Relaxed structures: I41/amd Sn(101) on Pm-3n Mo3Ge(111)

4 cells of Sn(101) on 2 of Mo3Ge(111), with [10-1] along [10-1]; the film is strained by +4.9% and +3.5% in the plane and −3.7% along its normal. The learned potential PET-MAD placed the film on the substrate, for up to three pairs of terminations. DFT then relaxed up to 6 Å on each side of the interface, with the rest of the substrate held and the rest of the film rigid, and the same atoms of each slab alone.

The interface (Ge18Mo54Sn40), relaxed in r2SCAN+rVV10:
112
Lattice="6.9746 0 0 0 12.0803 0 0 0 38.4" pbc="T T F"
Ge 3.486 6.038 6.951
Ge 6.974 12.078 6.951
Mo 4.251 0.513 7.679
Mo 1.83 2.096 7.679
Mo 4.395 3.415 7.678
Mo 0.763 6.554 7.679
Mo 5.318 8.136 7.679
Mo 0.908 9.455 7.678
Ge 0.001 4.024 8.238
Ge 3.488 10.064 8.238
Mo 1.775 0.06 8.915
Mo 6.036 1.503 8.914
Mo 2.657 4.476 8.917
Mo 5.262 6.1 8.915
Mo 2.549 7.543 8.914
Mo 6.144 10.517 8.917
Ge 3.491 2.014 9.768
Ge 0.004 8.054 9.768
Mo 0.87 2.528 10.375
Mo 5.245 4.024 10.377
Mo 0.863 5.527 10.376
Mo 4.357 8.569 10.375
Mo 1.757 10.064 10.377
Mo 4.35 11.568 10.376
Ge 0.002 0.001 11.056
Ge 3.489 6.041 11.056
Mo 2.615 0.485 11.787
Mo 5.248 2.022 11.787
Mo 2.599 3.532 11.788
Mo 6.102 6.525 11.787
Mo 1.761 8.062 11.787
Mo 6.086 9.572 11.788
Ge 0 4.027 12.502
Ge 3.487 10.067 12.502
Mo 5.231 0 13.214
Mo 0.872 1.51 13.214
Mo 4.359 4.53 13.214
Mo 1.744 6.04 13.214
Mo 4.359 7.55 13.214
Mo 0.872 10.57 13.214
Ge 3.488 2.018 13.911
Ge 0 8.055 13.913
Mo 6.106 2.521 14.629
Mo 1.745 4.018 14.629
Mo 6.112 5.536 14.642
Mo 2.613 8.561 14.627
Mo 5.231 10.057 14.623
Mo 2.621 11.581 14.635
Ge 6.973 0.01 15.362
Ge 3.493 6.045 15.364
Mo 4.355 0.52 16.041
Mo 0.873 6.553 16.042
Mo 5.24 8.055 16.05
Mo 1.761 2.017 16.05
Mo 4.37 3.525 16.058
Mo 0.873 9.564 16.059
Ge 0.012 4.034 16.769
Ge 3.49 10.075 16.752
Mo 6.165 1.512 17.507
Mo 2.595 4.594 17.47
Mo 5.199 5.987 17.507
Mo 2.682 7.549 17.499
Mo 6.06 10.647 17.469
Mo 1.702 12.025 17.487
Ge 3.499 2.02 18.13
Ge 0.001 8.05 18.122
Mo 0.972 2.541 18.839
Mo 4.447 8.59 18.828
Mo 1.703 9.982 18.839
Mo 4.276 11.649 18.848
Mo 5.229 3.948 18.858
Mo 0.818 5.612 18.866
Sn 2.923 4.28 20.313
Sn 6.377 10.26 20.328
Sn 1.87 0.429 20.377
Sn 5.749 1.348 20.416
Sn 5.47 6.539 20.409
Sn 2.214 7.467 20.372
Sn 0.056 3.999 21.186
Sn 3.442 10.072 21.206
Sn 4.466 3.907 22.953
Sn 2.206 0.966 23.341
Sn 5.684 9.966 23.307
Sn 5.198 0.975 23.437
Sn 2.201 7.072 23.388
Sn 5.181 6.929 23.471
Sn 1.674 10.044 23.749
Sn 1.459 4.019 23.799
Sn 0.267 0.99 25.885
Sn 3.755 4.01 25.885
Sn 0.267 7.03 25.885
Sn 3.755 10.05 25.885
Sn 3.351 0.989 26.462
Sn 6.838 4.009 26.462
Sn 3.351 7.029 26.462
Sn 6.838 10.049 26.462
Sn 5.52 0.994 28.673
Sn 2.032 4.014 28.673
Sn 5.52 7.034 28.673
Sn 2.032 10.054 28.673
Sn 1.696 0.995 29.097
Sn 5.184 4.015 29.097
Sn 1.696 7.035 29.097
Sn 5.184 10.055 29.097
Sn 3.888 0.998 31.278
Sn 0.401 4.018 31.278
Sn 3.888 7.038 31.278
Sn 0.401 10.059 31.278
Sn 6.864 0.999 31.563
Sn 3.377 4.019 31.563
Sn 6.864 7.039 31.563
Sn 3.377 10.059 31.563

The strained slab of I41/amd Sn(101) alone (Sn40), relaxed in r2SCAN+rVV10:
40
Lattice="6.9746 0 0 0 12.0803 0 0 0 24" pbc="T T F"
Sn 3.843 0.972 6.52
Sn 0.356 3.992 6.52
Sn 3.843 7.012 6.519
Sn 0.355 10.032 6.519
Sn 6.844 0.972 6.708
Sn 3.357 3.992 6.708
Sn 6.844 7.012 6.708
Sn 3.356 10.032 6.708
Sn 1.966 0.972 9.027
Sn 5.454 3.992 9.027
Sn 1.966 7.012 9.027
Sn 5.452 10.033 9.027
Sn 5.146 0.972 9.402
Sn 1.659 3.991 9.402
Sn 5.146 7.012 9.402
Sn 1.658 10.031 9.402
Sn 0.33 0.973 11.703
Sn 3.818 3.993 11.703
Sn 0.33 7.013 11.703
Sn 3.818 10.033 11.703
Sn 3.414 0.972 12.28
Sn 6.901 3.992 12.28
Sn 3.414 7.012 12.28
Sn 6.901 10.032 12.28
Sn 5.583 0.977 14.491
Sn 2.095 3.997 14.491
Sn 5.583 7.017 14.491
Sn 2.095 10.037 14.491
Sn 1.76 0.978 14.915
Sn 5.247 3.998 14.915
Sn 1.76 7.018 14.915
Sn 5.247 10.038 14.915
Sn 3.951 0.981 17.096
Sn 0.464 4.001 17.096
Sn 3.951 7.021 17.096
Sn 0.464 10.041 17.096
Sn 6.927 0.982 17.381
Sn 3.44 4.002 17.381
Sn 6.927 7.022 17.381
Sn 3.44 10.043 17.381

The interface (Ge18Mo54Sn40), relaxed in r2SCAN+rVV10:
112
Lattice="6.9746 0 0 0 12.0803 0 0 0 38.4" pbc="T T F"
Mo 4.186 0.536 7.158
Mo 1.884 2.137 7.157
Mo 4.403 3.345 7.162
Mo 0.698 6.577 7.158
Mo 5.371 8.178 7.157
Mo 0.916 9.385 7.162
Ge 0.003 4.023 7.57
Ge 3.491 10.063 7.57
Mo 1.764 0.048 8.319
Mo 6.054 1.497 8.32
Mo 2.651 4.495 8.322
Mo 5.251 6.088 8.319
Mo 2.566 7.537 8.32
Mo 6.138 10.535 8.322
Ge 3.491 2.011 9.242
Ge 0.004 8.052 9.242
Mo 0.861 2.529 9.755
Mo 5.251 4.032 9.757
Mo 0.866 5.518 9.758
Mo 4.348 8.569 9.755
Mo 1.764 10.072 9.757
Mo 4.354 11.558 9.758
Ge 0.002 0 10.45
Ge 3.49 6.04 10.45
Mo 2.605 0.478 11.191
Mo 5.259 2.017 11.189
Mo 2.598 3.544 11.191
Mo 6.092 6.518 11.191
Mo 1.772 8.057 11.189
Mo 6.085 9.584 11.191
Ge 0 4.027 11.897
Ge 3.487 10.067 11.897
Mo 5.231 0 12.609
Mo 0.872 1.51 12.609
Mo 4.359 4.53 12.609
Mo 1.744 6.04 12.609
Mo 4.359 7.55 12.609
Mo 0.872 10.57 12.609
Ge 3.487 2.013 13.321
Ge 0 8.053 13.321
Mo 6.106 2.516 14.029
Mo 1.748 4.028 14.036
Mo 6.114 5.538 14.039
Mo 2.617 8.558 14.039
Mo 5.223 10.067 14.034
Mo 2.615 11.567 14.044
Ge 3.491 6.043 14.765
Ge 0.003 12.073 14.759
Mo 4.359 0.499 15.44
Mo 4.363 3.516 15.44
Mo 0.881 6.551 15.439
Mo 5.232 8.059 15.441
Mo 1.754 2.015 15.451
Mo 0.86 9.546 15.467
Ge 0.021 4.026 16.173
Ge 3.484 10.07 16.201
Mo 6.122 1.573 16.829
Mo 5.283 5.966 16.83
Mo 1.774 12.007 16.838
Mo 2.571 4.532 16.857
Mo 2.651 7.611 16.869
Mo 6.027 10.579 16.856
Ge 3.461 1.991 17.526
Ge 6.918 8.012 17.546
Mo 0.933 2.576 18.339
Mo 5.195 3.879 18.262
Mo 0.838 5.597 18.268
Mo 4.456 8.667 18.337
Mo 1.639 9.949 18.282
Mo 4.302 11.679 18.372
Ge 0.054 0.072 18.747
Ge 3.632 6.093 18.769
Sn 2.759 3.916 20.087
Sn 1.536 7.596 20.111
Sn 2.398 0.863 20.192
Sn 5.45 1.753 20.205
Sn 6.371 9.98 20.157
Sn 6.66 4.617 20.542
Sn 3.272 10.102 20.503
Sn 4.852 7.332 20.918
Sn 6.446 1.286 23.044
Sn 3.145 4.215 23.07
Sn 2.85 7.283 23.207
Sn 6.305 10.357 23.174
Sn 2.449 1.227 23.291
Sn 6.821 7.295 23.32
Sn 3.32 10.372 23.319
Sn 6.103 4.26 23.392
Sn 4.822 1.247 25.682
Sn 1.335 4.268 25.682
Sn 4.822 7.287 25.682
Sn 1.335 10.308 25.682
Sn 0.931 1.246 26.259
Sn 4.418 4.266 26.259
Sn 0.931 7.287 26.259
Sn 4.418 10.307 26.259
Sn 3.1 1.251 28.469
Sn 6.587 4.271 28.469
Sn 3.1 7.291 28.469
Sn 6.587 10.312 28.469
Sn 6.251 1.253 28.893
Sn 2.764 4.273 28.893
Sn 6.251 7.293 28.893
Sn 2.764 10.313 28.893
Sn 1.468 1.256 31.075
Sn 4.955 4.276 31.075
Sn 1.468 7.296 31.075
Sn 4.955 10.316 31.075
Sn 4.444 1.257 31.36
Sn 0.957 4.277 31.36
Sn 4.444 7.297 31.36
Sn 0.957 10.317 31.36
